Relaxed structures: Pm-3n W(100) on R-3m HgIn(01-12)

3 cells of W(100) on 4 of HgIn(01-12), with [010] along [01-1-1]; the film is strained by −2.9% and −4.4% in the plane and +2.3% along its normal. The learned potential PET-MAD placed the film on the substrate, for up to three pairs of terminations. DFT then relaxed up to 6 Å on each side of the interface, with the rest of the substrate held and the rest of the film rigid, and the same atoms of each slab alone.

The interface (Hg20In20W60), relaxed in r2SCAN+rVV10:
100
Lattice="0 4.8161 0 -14.6798 0 0 0 0 38.4" pbc="T T F"
Hg -14.666 4.582 6.601
Hg -10.996 4.582 6.601
Hg -7.326 4.582 6.601
Hg -3.656 4.582 6.601
In -12.831 2.176 6.922
In -9.161 2.176 6.922
In -5.491 2.176 6.922
In -1.821 2.176 6.922
Hg -12.856 0.672 9.564
Hg -9.186 0.672 9.564
Hg -5.516 0.672 9.564
Hg -1.846 0.672 9.564
In -11.016 3.109 9.65
In -7.346 3.109 9.65
In -3.676 3.109 9.65
In -0.006 3.109 9.65
Hg -11.01 2.019 12.409
Hg -7.34 2.019 12.409
Hg -3.67 2.019 12.409
Hg 0 2.019 12.409
In -12.845 4.428 12.409
In -9.175 4.428 12.409
In -5.505 4.428 12.409
In -1.835 4.428 12.409
Hg -5.717 3.253 15.049
Hg -1.879 3.262 15.049
In -11.114 0.837 15.1
In -7.739 0.846 15.076
In -14.539 0.852 15.082
In -3.798 0.795 15.351
Hg -12.853 3.229 15.696
Hg -9.393 3.219 15.78
Hg -7.278 0.029 17.784
Hg -0.211 0.027 17.797
In -5.431 2.651 17.796
In -2.07 2.653 17.796
Hg -11.11 4.789 17.914
Hg -3.759 0.363 18.388
In -13.331 2.206 18.532
In -8.877 2.17 18.565
W -6.23 1.413 20.256
W -1.327 1.402 20.256
W -11.121 1.528 20.306
W -7.452 3.842 20.557
W -5 3.8 20.577
W -2.56 3.792 20.583
W -0.107 3.833 20.555
W -12.345 3.924 20.587
W -9.893 3.923 20.584
W -3.78 1.411 21.518
W -13.585 1.456 21.541
W -8.658 1.459 21.546
W -6.23 0.239 22.964
W -1.331 0.235 22.965
W -11.12 0.279 22.978
W -6.223 2.632 22.968
W -1.339 2.63 22.969
W -11.121 2.67 22.979
W -3.781 3.844 23.007
W -13.572 3.859 23.006
W -8.67 3.861 23.006
W -3.781 1.441 24.205
W -13.568 1.452 24.21
W -8.674 1.452 24.212
W -11.121 1.447 25.534
W -6.228 1.447 25.534
W -1.335 1.447 25.534
W -12.344 3.856 25.535
W -9.894 3.854 25.534
W -7.451 3.856 25.535
W -5.001 3.854 25.534
W -2.558 3.856 25.535
W -0.107 3.854 25.534
W -13.566 1.448 26.807
W -8.673 1.448 26.807
W -3.78 1.448 26.807
W -11.12 0.251 28.119
W -6.227 0.251 28.119
W -1.334 0.251 28.119
W -11.12 2.642 28.119
W -6.226 2.642 28.119
W -1.333 2.642 28.119
W -13.566 3.857 28.078
W -8.672 3.857 28.078
W -3.779 3.857 28.078
W -13.565 1.448 29.399
W -8.672 1.448 29.399
W -3.779 1.448 29.399
W -12.33 3.859 30.564
W -9.901 3.855 30.566
W -7.437 3.859 30.564
W -5.008 3.855 30.566
W -2.544 3.859 30.564
W -0.114 3.855 30.566
W -11.118 1.449 30.833
W -6.224 1.449 30.833
W -1.331 1.449 30.833
W -13.564 1.442 31.855
W -8.671 1.442 31.855
W -3.778 1.442 31.855

The strained slab of Pm-3n W(100) alone (W60), relaxed in r2SCAN+rVV10:
60
Lattice="0 4.8161 0 -14.6798 0 0 0 0 25.6" pbc="T T F"
W -11.129 1.458 7.083
W -6.236 1.458 7.083
W -1.343 1.458 7.083
W -12.353 3.866 7.259
W -9.902 3.866 7.257
W -7.46 3.866 7.259
W -5.009 3.866 7.257
W -2.566 3.866 7.259
W -0.116 3.866 7.257
W -13.576 1.459 8.173
W -8.683 1.459 8.173
W -3.789 1.459 8.173
W -11.129 0.263 9.651
W -6.236 0.263 9.651
W -1.343 0.263 9.651
W -11.13 2.653 9.651
W -6.237 2.653 9.651
W -1.343 2.653 9.651
W -13.577 3.866 9.687
W -8.683 3.866 9.687
W -3.79 3.866 9.687
W -13.576 1.458 10.89
W -8.683 1.458 10.89
W -3.79 1.458 10.89
W -11.131 1.458 12.215
W -6.237 1.458 12.215
W -1.344 1.458 12.215
W -12.354 3.867 12.215
W -9.903 3.866 12.214
W -7.461 3.867 12.215
W -5.01 3.866 12.214
W -2.567 3.867 12.215
W -0.117 3.866 12.214
W -13.576 1.459 13.488
W -8.683 1.459 13.488
W -3.789 1.459 13.488
W -11.13 0.262 14.799
W -6.236 0.262 14.799
W -1.343 0.262 14.799
W -11.129 2.653 14.8
W -6.236 2.653 14.8
W -1.342 2.653 14.8
W -13.575 3.868 14.759
W -8.682 3.868 14.759
W -3.789 3.868 14.759
W -13.575 1.459 16.079
W -8.682 1.459 16.079
W -3.788 1.459 16.079
W -12.34 3.87 17.245
W -9.91 3.866 17.247
W -7.446 3.87 17.245
W -5.017 3.866 17.247
W -2.553 3.87 17.245
W -0.124 3.866 17.247
W -11.127 1.46 17.513
W -6.234 1.46 17.513
W -1.341 1.46 17.513
W -13.574 1.453 18.536
W -8.681 1.453 18.536
W -3.787 1.453 18.536

The interface (Hg20In20W60), relaxed in r2SCAN+rVV10:
100
Lattice="0 4.8161 0 -14.6798 0 0 0 0 38.4" pbc="T T F"
Hg -14.666 4.582 6.799
Hg -10.996 4.582 6.799
Hg -7.326 4.582 6.799
Hg -3.656 4.582 6.799
In -12.831 2.176 7.119
In -9.161 2.176 7.119
In -5.491 2.176 7.119
In -1.821 2.176 7.119
Hg -12.856 0.672 9.761
Hg -9.186 0.672 9.761
Hg -5.516 0.672 9.761
Hg -1.846 0.672 9.761
In -11.016 3.109 9.848
In -7.346 3.109 9.848
In -3.676 3.109 9.848
In -0.006 3.109 9.848
Hg -11.01 2.019 12.606
Hg -7.34 2.019 12.606
Hg -3.67 2.019 12.606
Hg 0 2.019 12.606
In -12.845 4.428 12.606
In -9.175 4.428 12.606
In -5.505 4.428 12.606
In -1.835 4.428 12.606
In -1.959 1.621 14.943
In -6.848 0.889 15.329
Hg -12.373 3.399 15.324
Hg -4.816 3.371 15.434
In -10.44 0.941 15.485
Hg -8.662 3.326 15.482
Hg -0.71 3.917 15.989
In -13.302 1.095 16.824
Hg -3.653 0.952 17.077
Hg -6.425 1.044 18.171
In -8.793 3.402 18.388
Hg -10.616 0.985 18.485
Hg -0.787 1.008 18.629
In -12.295 3.419 18.619
In -2.089 3.406 18.727
In -5.074 3.436 18.797
W -3.474 1.012 20.047
W -13.141 1.013 20.1
W -8.344 0.997 20.149
W -13.245 3.412 21.282
W -8.318 3.406 21.271
W -3.445 3.41 21.284
W -10.776 2.193 21.352
W -5.888 2.191 21.387
W -0.992 2.199 21.391
W -10.774 4.613 21.362
W -5.887 4.623 21.394
W -0.993 4.617 21.39
W -13.231 0.998 22.645
W -3.436 0.999 22.62
W -8.327 0.998 22.665
W -10.783 0.997 23.899
W -5.879 1 23.92
W -0.995 0.997 23.921
W -14.446 3.404 23.899
W -12.007 3.406 23.893
W -9.549 3.405 23.893
W -7.117 3.407 23.897
W -4.659 3.407 23.894
W -2.222 3.406 23.9
W -13.223 0.998 25.202
W -8.337 0.997 25.213
W -3.438 0.998 25.196
W -10.777 2.199 26.475
W -5.884 2.199 26.475
W -0.991 2.199 26.475
W -13.225 3.405 26.477
W -8.331 3.405 26.477
W -3.438 3.405 26.477
W -10.78 4.61 26.478
W -5.887 4.61 26.478
W -0.993 4.61 26.478
W -13.224 0.996 27.789
W -8.331 0.996 27.789
W -3.438 0.996 27.789
W -10.776 0.996 29.003
W -5.883 0.996 29.003
W -0.99 0.996 29.003
W -14.438 3.402 29.03
W -12.006 3.404 29.029
W -9.545 3.402 29.03
W -7.113 3.404 29.029
W -4.651 3.402 29.03
W -2.22 3.404 29.029
W -13.221 0.991 30.485
W -8.328 0.991 30.485
W -3.435 0.991 30.485
W -10.775 2.202 31.41
W -5.882 2.202 31.41
W -0.989 2.202 31.41
W -10.77 4.607 31.426
W -5.877 4.607 31.426
W -0.983 4.607 31.426
W -13.218 3.41 31.62
W -8.325 3.41 31.62
W -3.432 3.41 31.62

The strained slab of Pm-3n W(100) alone (W60), relaxed in r2SCAN+rVV10:
60
Lattice="0 4.8161 0 -14.6798 0 0 0 0 25.6" pbc="T T F"
W -13.204 0.972 7.103
W -8.311 0.972 7.103
W -3.418 0.972 7.103
W -13.204 3.38 8.128
W -8.311 3.38 8.128
W -3.417 3.38 8.128
W -10.755 2.16 8.277
W -5.862 2.16 8.277
W -0.969 2.16 8.277
W -10.76 4.599 8.275
W -5.867 4.599 8.275
W -0.974 4.599 8.275
W -13.204 0.971 9.546
W -8.311 0.971 9.546
W -3.418 0.971 9.546
W -10.758 0.971 10.832
W -5.864 0.971 10.832
W -0.971 0.971 10.832
W -14.425 3.38 10.777
W -11.983 3.38 10.777
W -9.532 3.38 10.777
W -7.09 3.38 10.777
W -4.639 3.38 10.777
W -2.196 3.38 10.777
W -13.204 0.972 12.121
W -8.311 0.972 12.121
W -3.418 0.972 12.121
W -10.756 2.174 13.377
W -5.863 2.174 13.377
W -0.97 2.174 13.377
W -13.204 3.38 13.379
W -8.31 3.38 13.379
W -3.417 3.38 13.379
W -10.759 4.585 13.38
W -5.866 4.585 13.38
W -0.973 4.585 13.38
W -13.203 0.971 14.691
W -8.31 0.971 14.691
W -3.417 0.971 14.691
W -10.755 0.971 15.905
W -5.862 0.971 15.905
W -0.969 0.971 15.905
W -14.417 3.377 15.932
W -11.985 3.379 15.932
W -9.524 3.377 15.932
W -7.092 3.379 15.932
W -4.631 3.377 15.932
W -2.199 3.379 15.932
W -13.2 0.966 17.387
W -8.307 0.966 17.387
W -3.414 0.966 17.387
W -10.755 2.177 18.312
W -5.861 2.177 18.312
W -0.968 2.177 18.312
W -10.749 4.582 18.328
W -5.856 4.582 18.328
W -0.962 4.582 18.328
W -13.197 3.385 18.522
W -8.304 3.385 18.522
W -3.411 3.385 18.522
